Relaxed structures: amorphous SiO2/HfO2 with an oxide layer of 50% Ta and 50% Tm

Each slab has the added oxide between SiO2 below and HfO2 above. Learned potentials melted, quenched and relaxed it. DFT then relaxed only its middle, for up to 12 steps.

A slab (Hf24O112Si24Ta4Tm4), relaxed in r2SCAN:
168
Lattice="10.5 0 0 0 10.5 0 0 0 30" pbc="T T F"
O 2.996 5.014 5.34
O 5.366 3.873 5.741
O 5.246 6.572 5.681
Si 4.455 5.193 6.043
O 0.257 4.085 6.305
O 7.318 8.254 6.276
Si 1.819 4.564 6.408
O 7.016 1.911 6.48
O 10.146 8.079 6.63
Si 5.887 7.631 6.766
O 3.101 0.407 6.862
O 2.465 3.141 6.929
Si 5.922 2.995 7.001
O 4.772 8.794 7.019
O 1.563 6.036 7.071
Si 8.675 8.676 7.114
O 8.685 10.321 7.162
O 2.119 8.527 7.448
Si 8.118 1.306 7.514
Si 0.922 7.451 7.51
Si 3.167 1.871 7.609
O 9.255 2.443 7.625
Si 3.418 9.474 7.595
O 4.248 5.209 7.701
O 4.739 2.2 7.758
Si 10.026 3.853 7.758
O 6.521 4.073 8.092
O 6.17 6.789 8.139
O 9.201 5.213 8.159
O 8.483 7.932 8.539
Si 5.619 5.339 8.612
O 7.323 1.287 8.929
O 0.644 3.569 8.912
O 0.328 7.123 9.004
O 2.486 1.594 9.065
Si 9.276 6.598 9.057
O 3.622 9.763 9.197
O 9.821 1.061 9.999
Si 2.949 0.414 10.088
O 5.298 5.091 10.19
Si 8.201 1.057 10.28
Si 0.855 3.807 10.482
O 8.553 6.419 10.498
O 7.927 9.985 10.627
O 1.91 5.01 10.823
O 1.603 10.422 10.847
O 4.081 0.749 11.22
Si 0.428 0.994 11.17
O 9.954 4.274 11.158
O 1.213 2.432 11.282
O 5.484 8.887 11.321
O 7.858 2.1 11.399
Si 7.019 9.327 11.737
Si 5.348 4.92 11.841
Si 7.986 6.599 12.005
Si 4.832 10.158 12.146
O 6.515 6.001 12.227
Si 2.27 5.591 12.311
O 7.86 8.162 12.447
O 10.182 0.61 12.539
O 3.859 5.353 12.454
O 5.715 3.567 12.621
O 6.389 0.092 12.669
Si 9.935 4.553 12.747
O 1.931 7.1 12.827
O 9.075 5.899 12.991
O 1.074 4.742 13.214
Tm 7.285 2.284 13.345
O 3.972 9.811 13.441
O 9.479 3.339 13.68
Si 10.121 0.215 14.106
O 0.285 9.23 14.24
Ta 1.815 8.001 14.551
O 8.634 0.558 14.676
O 0.684 1.241 14.891
O 5.744 1.411 14.904
Tm 0.758 3.502 15.14
O 3.53 7.421 15.178
O 7.093 3.655 15.324
Hf 4.42 10.421 15.315
O 2.839 4.298 15.485
O 2.482 9.65 15.641
O 1.144 6.788 15.727
Tm 4.856 3.287 15.803
O 3.398 1.468 16.109
O 9.773 4.724 16.094
Tm 7.318 0.886 16.456
Hf 3.02 5.955 16.494
Ta 1.612 0.609 16.576
O 5.628 9.814 16.736
Ta 8.212 4.047 16.751
O 4.905 5.451 16.906
O 1.042 2.448 17.076
O 0.206 9.9 17.112
O 8.784 2.38 17.332
O 5.987 2.502 17.464
O 7.362 4.939 18.229
O 2.148 5.147 18.288
O 7.388 0.141 18.427
O 2.078 0.332 18.453
O 6.818 7.741 18.588
O 4.294 7.758 18.601
O 1.594 7.857 18.615
Hf 0.123 2.574 18.842
O 9.817 4.415 18.795
Hf 5.58 6.083 18.779
O 9.649 7.822 18.801
Hf 5.676 9.459 18.819
O 4.753 0.98 19.011
O 4.729 4.016 19.021
Ta 0.339 9.424 19.024
O 9.964 0.724 19.139
Si 5.47 2.507 19.052
Hf 0.435 6.161 19.077
O 6.865 2.55 19.958
O 1.778 2.65 19.953
Hf 8.167 0.713 20.17
Hf 3.05 0.803 20.199
Hf 3.018 4.336 20.155
Hf 8.163 4.383 20.173
Hf 2.95 7.812 20.17
Hf 8.068 7.771 20.201
O 6.908 5.974 20.457
O 4.229 6.069 20.534
O 1.639 9.548 20.488
O 4.199 9.519 20.545
O 6.909 9.499 20.523
O 9.336 2.614 20.626
O 9.458 6.049 20.644
O 1.678 6.054 20.591
O 9.457 9.455 20.623
O 4.175 2.525 20.74
O 3.043 0.801 22.314
O 8.294 0.801 22.303
O 3.045 4.279 22.312
O 8.295 4.278 22.305
O 3.057 7.789 22.309
O 8.308 7.789 22.299
O 0.324 0.791 22.51
O 5.572 0.791 22.509
O 0.325 4.284 22.51
O 5.573 4.284 22.509
O 0.335 7.788 22.5
O 5.583 7.788 22.497
Hf 4.456 2.538 22.8
Hf 9.708 2.537 22.793
Hf 4.468 6.037 22.791
Hf 9.721 6.036 22.786
Hf 4.468 9.539 22.793
Hf 9.72 9.538 22.785
Hf 1.798 0.789 23.901
Hf 7.051 0.79 23.892
Hf 1.8 4.284 23.9
Hf 7.051 4.284 23.893
Hf 1.806 7.786 23.893
Hf 7.058 7.787 23.885
O 0.65 2.537 24.323
O 3.094 2.54 24.282
O 5.903 2.539 24.322
O 8.345 2.539 24.272
O 0.661 6.04 24.317
O 3.102 6.037 24.264
O 5.913 6.042 24.313
O 8.353 6.036 24.255
O 0.66 9.534 24.316
O 3.102 9.54 24.265
O 5.914 9.535 24.315
O 8.353 9.541 24.254

A slab (Hf24O112Si24Ta4Tm4), relaxed in r2SCAN:
168
Lattice="10.5 0 0 0 10.5 0 0 0 30" pbc="T T F"
O 10.183 8.895 5.435
O 0.717 1.18 5.658
O 9.416 6.224 5.706
O 10.373 3.712 5.784
O 7.665 4.291 6.055
Si 0.645 10.102 6.13
O 4.187 0.811 6.153
O 5.076 3.48 6.198
Si 9.2 7.764 6.201
O 2.51 2.918 6.335
O 7.568 8.087 6.255
O 2.205 9.547 6.286
Si 9.216 4.729 6.36
Si 0.905 2.618 6.461
O 4.89 8.663 6.608
Si 3.995 2.358 6.727
Si 6.223 4.49 6.803
O 5.842 6.102 6.765
Si 3.746 9.859 6.826
Si 6.169 7.696 7.063
O 10.27 10.38 7.463
O 9.73 7.758 7.736
O 9.373 4.705 7.99
O 0.59 2.769 8.081
O 4.166 2.169 8.347
O 6.368 3.982 8.331
O 3.679 10.112 8.446
Si 9.988 9.17 8.477
O 6.127 0.39 8.628
O 6.428 7.874 8.687
Si 10.389 3.931 9.002
Si 4.596 0.791 9.109
O 0.977 9.071 9.097
O 8.571 9.499 9.154
Si 7.459 0.129 9.513
O 8.239 1.536 9.49
O 1.055 4.986 9.492
Si 6.197 4.275 9.926
O 5.991 5.854 10.202
Si 6.253 7.434 10.225
O 9.899 3.286 10.364
O 4.457 0.571 10.709
Si 8.54 2.532 10.713
O 4.97 3.551 10.701
Si 1.051 8.629 10.688
O 7.462 3.711 10.764
Si 1.706 5.516 10.88
O 5.101 8.385 10.883
O 1.468 7.11 10.964
O 6.87 10.304 10.996
O 3.292 5.383 11.114
O 7.586 7.695 11.102
O 10.01 8.727 11.201
O 1.955 9.693 11.52
Si 5.344 9.903 11.464
O 1.435 1.836 11.929
Si 4.268 4.364 11.942
O 8.759 1.637 12.032
O 1.063 4.59 12.082
Si 8.72 8.295 12.057
Si 1.598 0.36 12.599
Si 1.685 3.237 12.737
O 3.299 3.367 12.817
O 5.259 4.985 13.021
O 9.11 7.067 13.022
O 8.322 9.577 13.019
O 5.102 9.903 13.045
Si 9.119 0.512 13.118
O 0.146 10.472 13.188
O 2.587 0.389 13.876
O 8.393 4.559 13.878
Si 8.544 6.123 14.177
O 1.113 3.077 14.25
O 8.996 1.256 14.531
O 7.113 6.644 14.812
Hf 4.259 10.324 14.816
O 6.358 2.512 14.851
Tm 6.088 4.585 14.888
Tm 9.428 3.299 15.299
O 9.705 6.285 15.341
O 6.322 10.358 15.469
Hf 2.262 2.453 15.922
O 4.132 1.441 15.967
Tm 6.404 8.264 16.031
Tm 9.726 0.052 16.21
O 4.33 8.923 16.246
O 0.983 1.16 16.304
Ta 6.423 1.544 16.383
O 7.828 4.208 16.418
O 4.393 4.265 16.474
O 0.801 3.872 16.616
O 0.496 8.731 16.726
O 8.372 8.76 16.683
O 8.219 1.601 16.83
Ta 9.817 7.232 16.952
O 2.652 2.841 18.024
O 5.999 2.769 17.997
O 0.413 6.111 18.032
O 8.455 6.266 18.068
O 6.139 0.177 18.222
O 6.184 8.134 18.201
O 2.689 0.089 18.37
O 9.708 0.246 18.424
Ta 4.397 4.149 18.356
Hf 7.751 4.218 18.364
O 2.761 5.253 18.444
O 5.955 5.336 18.353
O 2.661 8.09 18.363
Ta 1.063 4.132 18.48
Hf 4.321 9.264 18.506
O 9.682 3.555 18.624
O 9.677 8.31 18.782
Hf 1.028 9.287 18.791
Hf 7.885 9.298 18.825
Hf 2.69 1.452 19.816
Hf 6.094 1.49 19.816
Hf 9.62 1.689 19.841
O 7.775 2.622 19.843
O 4.377 2.7 19.84
O 1.009 2.644 19.862
Hf 9.642 6.613 19.901
Hf 2.679 6.732 19.884
Hf 6.153 6.717 19.872
O 4.454 7.885 20.039
O 4.433 0.103 20.253
O 0.954 0.161 20.335
O 7.854 0.167 20.309
O 0.845 5.263 20.283
O 4.418 5.336 20.288
O 7.911 5.326 20.308
O 0.993 7.851 20.252
O 7.785 7.917 20.255
O 2.648 1.247 21.963
O 6.148 1.244 21.964
O 9.654 1.249 21.965
O 2.647 6.497 21.962
O 6.151 6.493 21.96
O 9.659 6.499 21.963
O 2.645 3.969 22.16
O 6.147 3.967 22.157
O 9.649 3.97 22.157
O 2.65 9.22 22.163
O 6.148 9.217 22.157
O 9.65 9.22 22.162
Hf 0.897 5.086 22.446
Hf 4.396 5.081 22.442
Hf 7.897 5.082 22.444
Hf 0.899 10.335 22.45
Hf 4.398 10.333 22.448
Hf 7.898 10.331 22.449
Hf 2.644 2.497 23.549
Hf 6.145 2.495 23.549
Hf 9.648 2.498 23.549
Hf 2.649 7.745 23.549
Hf 6.148 7.743 23.547
Hf 9.651 7.747 23.551
O 0.898 1.205 23.922
O 4.396 1.2 23.922
O 7.894 1.2 23.92
O 4.399 6.448 23.916
O 0.898 6.453 23.922
O 7.899 6.45 23.916
O 0.894 3.647 23.975
O 4.397 3.641 23.97
O 7.896 3.642 23.971
O 0.9 8.895 23.979
O 4.4 8.89 23.974
O 7.897 8.892 23.974

A slab (Hf24O112Si24Ta4Tm4), relaxed in r2SCAN:
168
Lattice="10.5 0 0 0 10.5 0 0 0 29" pbc="T T F"
O 1.71 0.561 5.023
O 2.025 3.406 5.151
O 2.77 6.049 5.413
O 9.518 6.581 5.403
O 8.828 3.955 5.462
O 4.935 7.755 5.526
O 2.35 8.626 5.531
O 10.242 9.147 5.497
Si 1.447 2 5.744
O 10.325 1.927 5.867
Si 1.227 9.735 5.866
O 7.623 1.511 5.972
Si 3.375 7.465 5.981
Si 2.111 4.739 6.127
O 7.717 8.217 6.078
Si 8.882 2.516 6.239
Si 9.522 5.212 6.246
Si 9.323 7.994 6.185
Si 6.15 8.318 6.497
O 0.576 4.932 6.625
O 5.924 9.937 6.59
Si 6.875 0.625 7.138
O 2.175 1.933 7.201
O 3.033 4.495 7.422
O 1.116 10.161 7.456
O 8.635 5.38 7.613
O 3.365 7.484 7.607
O 9.944 7.774 7.691
O 8.842 2.826 7.837
O 5.944 7.46 7.877
O 8.086 10.448 7.983
O 5.98 1.523 8.13
Si 1.67 0.915 8.354
Si 8.258 4.146 8.588
Si 4.543 7.228 8.696
O 6.67 3.954 8.812
Si 3.504 4.527 8.928
O 2.994 0.408 9.245
Si 5.732 2.699 9.203
O 4.197 3.118 9.234
O 4.589 5.695 9.179
Si 10.149 7.947 9.259
O 1.194 7.623 9.542
Si 8.381 10.116 9.547
O 0.851 1.207 9.745
O 9.856 9.494 9.67
O 2.21 4.781 9.825
O 3.913 8.075 9.947
O 8.952 4.238 10.079
O 9.029 7.058 10.061
O 7.344 8.985 10.082
Si 2.118 0.486 10.639
O 8.191 0.842 10.601
Si 2.399 7.99 10.573
O 6.059 2.274 10.725
Si 7.865 7.761 11.025
O 2.011 9.433 11.232
Si 2.099 5.152 11.391
Si 6.902 1.174 11.508
Si 9.514 4.448 11.583
O 2.33 6.764 11.633
O 0.585 4.692 11.735
O 6.624 7.014 11.694
O 2.487 1.295 11.945
O 5.94 10.405 11.937
O 3.153 4.397 12.3
O 8.833 8.289 12.299
O 8.864 5.709 12.393
O 9.092 3.217 12.575
O 7.104 1.65 13.069
Si 9.23 7.033 13.244
Tm 6.219 6.393 13.685
Ta 5.576 0.213 13.788
O 0.259 6.985 13.753
Tm 2.502 0.578 13.87
O 6.875 4.43 14.039
O 4.199 9.481 14.011
Ta 8.073 3.074 14.191
O 4.462 1.659 14.339
Tm 3.097 4.365 14.334
O 4.245 6.259 14.496
O 8.232 7.019 14.524
O 1.803 2.485 14.645
O 9.028 1.297 14.994
O 0.88 0.054 15.196
Si 0.851 6.888 15.247
O 6.715 10.199 15.15
O 9.466 3.705 15.47
O 1.597 5.488 15.538
O 1.882 8.117 15.501
O 6.76 2.303 15.601
Hf 0.35 1.977 15.829
O 6.239 7.575 15.833
Tm 4.048 7.885 15.797
O 3.824 3.761 16.339
O 10.168 7.392 16.309
Ta 7.854 0.73 16.423
Hf 4.871 2.016 16.465
O 4.03 0.193 16.574
Ta 7.948 7.535 16.575
Hf 0.586 9.302 16.724
O 8.699 9.451 16.698
O 8.193 5.603 17.203
O 0.972 3.298 17.281
O 8.758 2.13 17.519
Hf 9.626 4.183 17.539
Hf 2.432 4.798 17.517
O 0.397 0.709 17.587
O 3.556 6.605 17.562
O 6.483 1.085 17.753
O 2.172 9.24 17.956
O 0.539 5.631 18.202
O 3.921 2.035 18.319
O 7.344 7.562 18.326
Hf 3.599 10.475 18.556
O 10.352 8.895 18.915
O 6.194 3.832 19.121
O 4.671 8.96 19.108
Hf 7.419 5.694 19.24
O 8.661 3.947 19.276
O 3.196 4.493 19.272
Hf 7.506 2.172 19.383
Hf 0.329 0.246 19.492
Hf 4.029 7.178 19.462
Hf 0.325 7.1 19.581
Hf 4.474 3.117 19.849
O 2.2 0.696 20.02
O 9.11 1.036 20.067
O 5.638 6.206 20.083
O 9.106 6.355 20.132
O 2.183 6.772 20.142
O 5.719 1.422 20.165
O 0.424 2.42 21.744
O 3.93 2.416 21.75
O 0.429 7.666 21.74
O 3.938 7.664 21.745
O 7.445 7.671 21.749
O 7.43 2.423 21.755
O 0.434 5.138 21.941
O 3.935 5.137 21.945
O 0.431 10.392 21.934
O 3.937 10.389 21.937
O 7.435 10.393 21.944
O 7.434 5.144 21.952
Hf 2.183 1.004 22.223
Hf 5.685 1.008 22.235
Hf 9.183 1.012 22.229
Hf 2.184 6.251 22.227
Hf 5.685 6.255 22.234
Hf 9.187 6.259 22.231
Hf 0.43 3.667 23.333
Hf 3.931 3.666 23.337
Hf 7.432 3.673 23.341
Hf 0.435 8.92 23.323
Hf 3.936 8.918 23.328
Hf 7.44 8.921 23.333
O 2.175 2.37 23.698
O 5.678 2.373 23.711
O 9.183 2.378 23.707
O 2.184 7.623 23.693
O 5.69 7.624 23.704
O 9.195 7.627 23.706
O 2.186 10.065 23.748
O 2.182 4.814 23.761
O 5.679 4.817 23.765
O 9.184 4.821 23.762
O 5.685 10.065 23.757
O 9.188 10.071 23.755

A slab (Hf24O112Si24Ta4Tm4), relaxed in r2SCAN:
168
Lattice="10.5 0 0 0 10.5 0 0 0 30" pbc="T T F"
O 8.546 9.016 5.448
O 9.991 1.163 5.645
O 8.214 6.169 5.677
O 1.482 3.083 6.073
O 9.409 3.753 6.09
Si 7.879 7.685 6.211
Si 9.007 10.452 6.199
O 6.736 4.058 6.273
O 7.59 0.715 6.416
Si 10.462 2.546 6.434
O 2.165 5.665 6.356
O 6.249 7.796 6.366
Si 8.198 4.75 6.52
O 4.088 3.887 6.694
O 3.49 7.952 6.66
Si 2.477 4.132 6.841
O 5.176 10.099 6.882
Si 4.969 8.501 7.104
Si 5.566 3.624 7.322
Si 2.273 7.023 7.255
O 0.841 7.789 7.304
Si 6.334 0.602 7.434
O 9.816 9.944 7.524
O 5.664 2.043 7.635
O 8.616 7.689 7.649
O 10.492 2.224 8.016
Si 10.016 8.405 8.025
O 8.33 4.993 8.137
O 2.137 4.033 8.426
O 5.89 4.426 8.721
O 4.992 8.235 8.693
O 6.987 0.029 8.799
O 2.608 6.528 8.78
Si 7.31 4.896 9.401
Si 0.016 1.714 9.537
Si 2.428 5.16 9.542
O 10.308 8.028 9.547
O 0.971 0.425 9.712
O 8.987 1.362 9.858
O 2.632 9.001 9.871
Si 7.858 0.272 10.143
Si 4.217 8.677 10.061
O 3.783 4.749 10.287
O 7.302 6.277 10.256
O 0.524 2.763 10.643
O 7.492 3.741 10.571
O 1.242 5.239 10.625
O 4.827 10.087 10.606
O 8.507 9.408 10.672
O 4.181 2.145 10.794
Si 1.688 9.96 10.783
Si 9.766 8.464 10.994
O 4.347 7.62 11.268
O 7.015 0.785 11.4
Si 3.958 3.63 11.42
Si 4.172 0.72 11.557
Si 1.061 3.944 11.589
O 0.559 9.183 11.656
O 2.639 0.261 11.846
Si 7.689 6.618 11.824
O 9.185 7.244 11.865
Si 6.913 3.889 12.102
O 2.534 3.582 12.238
O 5.3 4.046 12.195
O 6.61 7.622 12.472
O 10.496 4.326 12.705
O 7.622 5.223 12.666
Si 4.997 7.631 12.759
Si 6.699 1.112 12.928
O 5.035 0.957 12.952
O 7.199 2.645 13.101
O 4.437 6.38 13.648
O 4.566 8.827 13.757
O 7.16 0.251 14.196
O 10.065 10.326 14.305
Ta 10.098 4.778 14.496
O 9.06 6.331 14.661
O 9.015 3.45 14.989
O 2.986 0.95 15.236
Ta 3.851 7.202 15.331
Tm 4.829 10.479 15.304
O 1.175 4.542 15.4
O 2.267 8.095 15.361
Ta 8.671 9.97 15.424
O 7.543 8.362 15.466
Tm 1.321 10.148 15.622
Tm 2.266 2.839 16.197
Ta 7.869 6.634 16.216
O 5.718 1.623 16.327
O 6.654 5.194 16.282
O 3.854 5.584 16.314
Tm 7.568 2.805 16.377
O 4.921 8.38 16.35
O 0.682 1.537 16.524
O 10.011 8.877 16.473
O 8.552 0.852 16.64
O 9.39 5.948 17.084
O 3.788 3.112 17.78
Hf 4.949 4.889 17.9
O 7.116 7.307 17.944
O 1.532 10.034 17.938
O 9.064 3.195 17.989
O 4.12 10.317 17.962
O 6.38 3.33 18.205
O 1.173 3.461 18.208
O 1.486 6.719 18.223
Hf 10.338 1.512 18.348
Hf 0.24 8.468 18.327
O 6.602 10.339 18.259
Hf 5.228 1.498 18.35
Hf 5.351 8.655 18.415
O 4.561 6.779 18.52
Hf 0.025 5.164 18.612
O 9.557 10.058 18.881
O 9.603 7.219 19.354
O 3.764 4.858 19.64
Hf 2.668 10.278 19.61
Hf 2.574 3.239 19.684
Hf 7.803 3.332 19.709
Hf 2.839 6.771 19.738
O 3.755 1.559 19.84
Hf 7.773 6.676 19.789
Hf 7.848 10.46 19.794
O 9.026 4.926 19.923
O 3.889 8.65 19.895
O 1.205 1.477 19.996
O 8.951 1.67 19.972
O 6.451 1.574 20.147
O 6.511 5.093 20.114
O 1.322 5.079 20.24
O 6.741 8.54 20.17
O 1.352 8.597 20.155
O 2.436 3.304 21.833
O 7.686 3.306 21.84
O 2.438 6.803 21.831
O 7.688 6.802 21.839
O 2.437 10.3 21.831
O 7.689 10.303 21.84
O 5.16 3.309 22.031
O 10.408 3.307 22.028
O 5.162 6.809 22.033
O 10.41 6.806 22.03
O 5.161 10.31 22.031
O 10.409 10.308 22.031
Hf 1.023 1.558 22.316
Hf 6.275 1.558 22.323
Hf 1.024 5.057 22.316
Hf 6.276 5.058 22.325
Hf 1.025 8.557 22.316
Hf 6.277 8.558 22.324
Hf 3.688 3.307 23.417
Hf 8.941 3.307 23.422
Hf 3.688 6.807 23.418
Hf 8.941 6.806 23.422
Hf 3.688 10.306 23.416
Hf 8.941 10.307 23.423
O 2.394 1.555 23.787
O 4.835 1.558 23.844
O 7.645 1.558 23.796
O 10.087 1.558 23.844
O 2.396 5.059 23.788
O 4.835 5.057 23.845
O 7.646 5.059 23.798
O 10.088 5.056 23.843
O 2.395 8.555 23.789
O 4.835 8.559 23.844
O 7.647 8.554 23.797
O 10.087 8.558 23.843

A slab (Hf24O112Si24Ta4Tm4), relaxed in r2SCAN:
168
Lattice="10.5 0 0 0 10.5 0 0 0 30" pbc="T T F"
O 1.194 2.421 5.489
O 9.444 0.815 5.849
O 3.773 2.955 5.915
O 1.853 4.984 5.872
O 1.628 7.661 5.967
O 5.391 8.342 6.123
O 7.312 9.922 6.148
Si 2.246 3.444 6.207
O 3.962 6.274 6.193
O 5.031 0.62 6.263
Si 0.433 1.247 6.311
O 1.341 10.381 6.268
O 9.752 8.802 6.438
Si 2.404 6.354 6.562
O 6.418 5.698 6.694
Si 0.856 8.887 6.706
Si 5.823 9.786 6.737
Si 8.786 10.09 6.701
Si 4.861 2.137 6.822
O 6.269 3.005 6.834
Si 5.295 6.881 6.837
Si 6.443 4.4 7.686
O 0.125 1.775 7.815
O 2.088 3.343 7.806
O 2.34 6.485 8.191
O 1.108 8.76 8.303
O 8.699 10.322 8.316
O 4.353 1.982 8.373
O 5.27 7.155 8.439
O 5.719 9.681 8.366
O 5.158 4.375 8.682
O 7.704 4.504 8.717
Si 0.986 2.712 8.795
Si 1.553 7.498 9.205
Si 5.941 8.342 9.294
O 0.121 3.906 9.442
Si 4.826 3.005 9.496
O 7.597 8.375 9.605
O 0.259 6.627 9.709
Si 8.537 9.752 9.806
O 1.341 1.624 9.95
O 6.297 2.735 10.14
Si 7.249 4.066 10.247
Si 0.486 5.179 10.41
O 10.044 9.928 10.427
O 2.405 8.004 10.466
O 3.8 3.1 10.681
O 2.075 5.032 10.668
O 5.249 8.319 10.732
O 7.614 0.08 10.882
O 6.471 5.386 10.882
Si 0.585 0.613 11.029
O 8.195 3.546 11.482
Si 2.993 4.122 11.637
O 1.817 10.269 11.676
O 10.251 5.154 11.852
Si 2.193 8.722 11.927
O 10.321 1.538 12.077
O 4.058 5.226 12.208
Si 5.629 5.417 12.264
Si 5.173 8.43 12.32
Si 7.402 0.075 12.471
O 2.218 3.279 12.707
O 3.65 8.668 12.707
O 1.12 7.985 12.826
Si 7.451 3.134 12.886
O 6.174 9.562 12.885
O 7.006 1.579 12.956
O 5.757 6.955 12.976
Tm 0.187 3.356 13.086
O 6.234 4.187 13.139
O 8.7 10 13.293
Tm 10.293 6.627 13.575
O 8.528 3.389 14.083
O 8.206 6.499 14.133
O 0.881 5.062 14.297
Si 9.089 10.233 14.853
O 9.655 1.242 15.132
Ta 6.658 6.856 15.05
O 10.265 9.282 15.451
O 5.243 8.134 15.586
O 7.668 10.024 15.613
O 5.724 5.472 15.664
O 2.605 2.365 15.823
O 6.396 2.768 15.912
Ta 8.271 2.909 16.024
O 10.417 6.83 16.096
O 10.385 3.37 16.19
Tm 1.382 5.018 16.263
Hf 0.862 1.631 16.371
O 1.954 10.24 16.537
O 2.352 7.287 16.612
O 4.709 0.413 16.73
Hf 4.367 2.759 16.7
Hf 6.16 9.487 16.708
O 7.448 7.439 16.758
Ta 0.926 8.474 16.839
O 3.506 4.547 16.916
O 8.223 4.506 17.13
Tm 4.341 6.495 17.204
O 8.351 1.559 17.333
Hf 9.084 6.5 17.645
Ta 3.304 10.418 18.063
O 4.495 8.802 18.215
O 0.747 1.684 18.309
O 0.488 5.517 18.287
O 10.033 8.266 18.256
O 3.494 1.871 18.36
O 5.759 5.402 18.549
O 6.865 9.681 18.611
O 6.048 2.401 18.685
O 1.773 9.209 18.659
Hf 7.687 1.015 19.135
Hf 7.416 4.276 19.088
O 3.247 6.316 19.306
O 8.443 5.881 19.404
O 8.674 2.754 19.759
O 9.313 0.145 19.88
Hf 1.475 5.592 19.927
O 3.922 0.104 19.952
Hf 0.058 2.038 20.138
Hf 0.27 9.214 20.093
Hf 5.458 9.228 20.09
Hf 4.677 2.207 20.188
O 3.646 3.86 20.329
Hf 4.812 5.535 20.291
O 1.175 0.392 20.742
O 6.34 0.524 20.705
O 0.956 3.774 20.657
O 6.215 3.937 20.733
O 0.956 7.371 20.692
O 5.876 7.373 20.65
O 5.028 2.127 22.347
O 10.278 2.129 22.345
O 5.027 5.63 22.346
O 10.277 5.63 22.344
O 5.027 9.128 22.344
O 10.277 9.131 22.343
O 2.306 2.122 22.541
O 7.556 2.123 22.542
O 2.306 5.62 22.541
O 7.556 5.621 22.543
O 2.306 9.122 22.541
O 7.556 9.122 22.54
Hf 1.192 0.372 22.83
Hf 6.443 0.371 22.829
Hf 1.193 3.872 22.829
Hf 6.443 3.873 22.83
Hf 1.194 7.372 22.827
Hf 6.443 7.372 22.829
Hf 3.779 2.121 23.931
Hf 9.03 2.122 23.931
Hf 3.778 5.621 23.93
Hf 9.029 5.622 23.929
Hf 3.779 9.12 23.929
Hf 9.029 9.121 23.93
O 5.074 0.373 24.301
O 10.325 0.377 24.303
O 5.074 3.876 24.302
O 10.325 3.877 24.299
O 5.074 7.376 24.302
O 10.325 7.377 24.3
O 2.634 0.371 24.355
O 7.884 0.372 24.354
O 2.633 3.87 24.356
O 7.884 3.872 24.358
O 2.633 7.37 24.353
O 7.884 7.372 24.355
